Relaxed structures: ScPd2Pb

In ScPd2Pb, every Pb atom was replaced by Li or Cd. Each began in the structure of ScPd2Pb, and the atoms and the lattice relaxed within its symmetry.

ScPd2Pb (Fm-3m), relaxed in r2SCAN (VASP):
{"group": "Fm-3m", "cell": {"a": 6.647}, "sites": [["Pb", "4b", 0, 0, 0.5], ["Pd", "8c", 0.25, 0.25, 0.25], ["Sc", "4a", 0, 0, 0]]}

ScPd2Pb (Fm-3m), relaxed in PBEsol (VASP):
{"group": "Fm-3m", "cell": {"a": 6.589}, "sites": [["Pb", "4b", 0, 0, 0.5], ["Pd", "8c", 0.25, 0.25, 0.25], ["Sc", "4a", 0, 0, 0]]}

ScPd2Pb (Fm-3m), relaxed in AM05 (Quantum ESPRESSO):
{"group": "Fm-3m", "cell": {"a": 6.583}, "sites": [["Pb", "4b", 0, 0, 0.5], ["Pd", "8c", 0.25, 0.25, 0.25], ["Sc", "4a", 0, 0, 0]]}

ScPd2Pb (Fm-3m), relaxed in MS1 (VASP):
{"group": "Fm-3m", "cell": {"a": 6.627}, "sites": [["Pb", "4b", 0, 0, 0.5], ["Pd", "8c", 0.25, 0.25, 0.25], ["Sc", "4a", 0, 0, 0]]}

ScPd2Pb (Fm-3m), relaxed in MS2 (GPAW):
{"group": "Fm-3m", "cell": {"a": 6.601}, "sites": [["Pb", "4b", 0, 0, 0.5], ["Pd", "8c", 0.25, 0.25, 0.25], ["Sc", "4a", 0, 0, 0]]}

ScPd2Li (Fm-3m), relaxed in r2SCAN (VASP):
{"group": "Fm-3m", "cell": {"a": 6.318}, "sites": [["Li", "4b", 0, 0, 0.5], ["Pd", "8c", 0.25, 0.25, 0.25], ["Sc", "4a", 0, 0, 0]]}

ScPd2Li (Fm-3m), relaxed in PBEsol (VASP):
{"group": "Fm-3m", "cell": {"a": 6.263}, "sites": [["Li", "4b", 0, 0, 0.5], ["Pd", "8c", 0.25, 0.25, 0.25], ["Sc", "4a", 0, 0, 0]]}

ScPd2Li (Fm-3m), relaxed in AM05 (Quantum ESPRESSO):
{"group": "Fm-3m", "cell": {"a": 6.262}, "sites": [["Li", "4b", 0, 0, 0.5], ["Pd", "8c", 0.25, 0.25, 0.25], ["Sc", "4a", 0, 0, 0]]}

ScPd2Li (Fm-3m), relaxed in MS2 (GPAW):
{"group": "Fm-3m", "cell": {"a": 6.301}, "sites": [["Li", "4b", 0, 0, 0.5], ["Pd", "8c", 0.25, 0.25, 0.25], ["Sc", "4a", 0, 0, 0]]}

ScPd2Cd (Fm-3m), relaxed in r2SCAN (VASP):
{"group": "Fm-3m", "cell": {"a": 6.523}, "sites": [["Cd", "4b", 0, 0, 0.5], ["Pd", "8c", 0.25, 0.25, 0.25], ["Sc", "4a", 0, 0, 0]]}

ScPd2Cd (Fm-3m), relaxed in PBEsol (VASP):
{"group": "Fm-3m", "cell": {"a": 6.463}, "sites": [["Cd", "4b", 0, 0, 0.5], ["Pd", "8c", 0.25, 0.25, 0.25], ["Sc", "4a", 0, 0, 0]]}

ScPd2Cd (Fm-3m), relaxed in AM05 (Quantum ESPRESSO):
{"group": "Fm-3m", "cell": {"a": 6.458}, "sites": [["Cd", "4b", 0, 0, 0.5], ["Pd", "8c", 0.25, 0.25, 0.25], ["Sc", "4a", 0, 0, 0]]}

ScPd2Cd (Fm-3m), relaxed in MS1 (VASP):
{"group": "Fm-3m", "cell": {"a": 6.508}, "sites": [["Cd", "4b", 0, 0, 0.5], ["Pd", "8c", 0.25, 0.25, 0.25], ["Sc", "4a", 0, 0, 0]]}

ScPd2Cd (Fm-3m), relaxed in MS2 (GPAW):
{"group": "Fm-3m", "cell": {"a": 6.48}, "sites": [["Cd", "4b", 0, 0, 0.5], ["Pd", "8c", 0.25, 0.25, 0.25], ["Sc", "4a", 0, 0, 0]]}

ScPd2Li (Fm-3m), held on the lattice of ScPd2Pb, relaxed in r2SCAN (VASP):
{"group": "Fm-3m", "cell": {"a": 6.648}, "sites": [["Li", "4b", 0, 0, 0.5], ["Pd", "8c", 0.25, 0.25, 0.25], ["Sc", "4a", 0, 0, 0]]}

ScPd2Li (Fm-3m), held on the lattice of ScPd2Pb, relaxed in PBEsol (VASP):
{"group": "Fm-3m", "cell": {"a": 6.589}, "sites": [["Li", "4b", 0, 0, 0.5], ["Pd", "8c", 0.25, 0.25, 0.25], ["Sc", "4a", 0, 0, 0]]}

ScPd2Li (Fm-3m), held on the lattice of ScPd2Pb, relaxed in AM05 (Quantum ESPRESSO):
{"group": "Fm-3m", "cell": {"a": 6.583}, "sites": [["Li", "4b", 0, 0, 0.5], ["Pd", "8c", 0.25, 0.25, 0.25], ["Sc", "4a", 0, 0, 0]]}

ScPd2Li (Fm-3m), held on the lattice of ScPd2Pb, relaxed in MS2 (GPAW):
{"group": "Fm-3m", "cell": {"a": 6.601}, "sites": [["Li", "4b", 0, 0, 0.5], ["Pd", "8c", 0.25, 0.25, 0.25], ["Sc", "4a", 0, 0, 0]]}
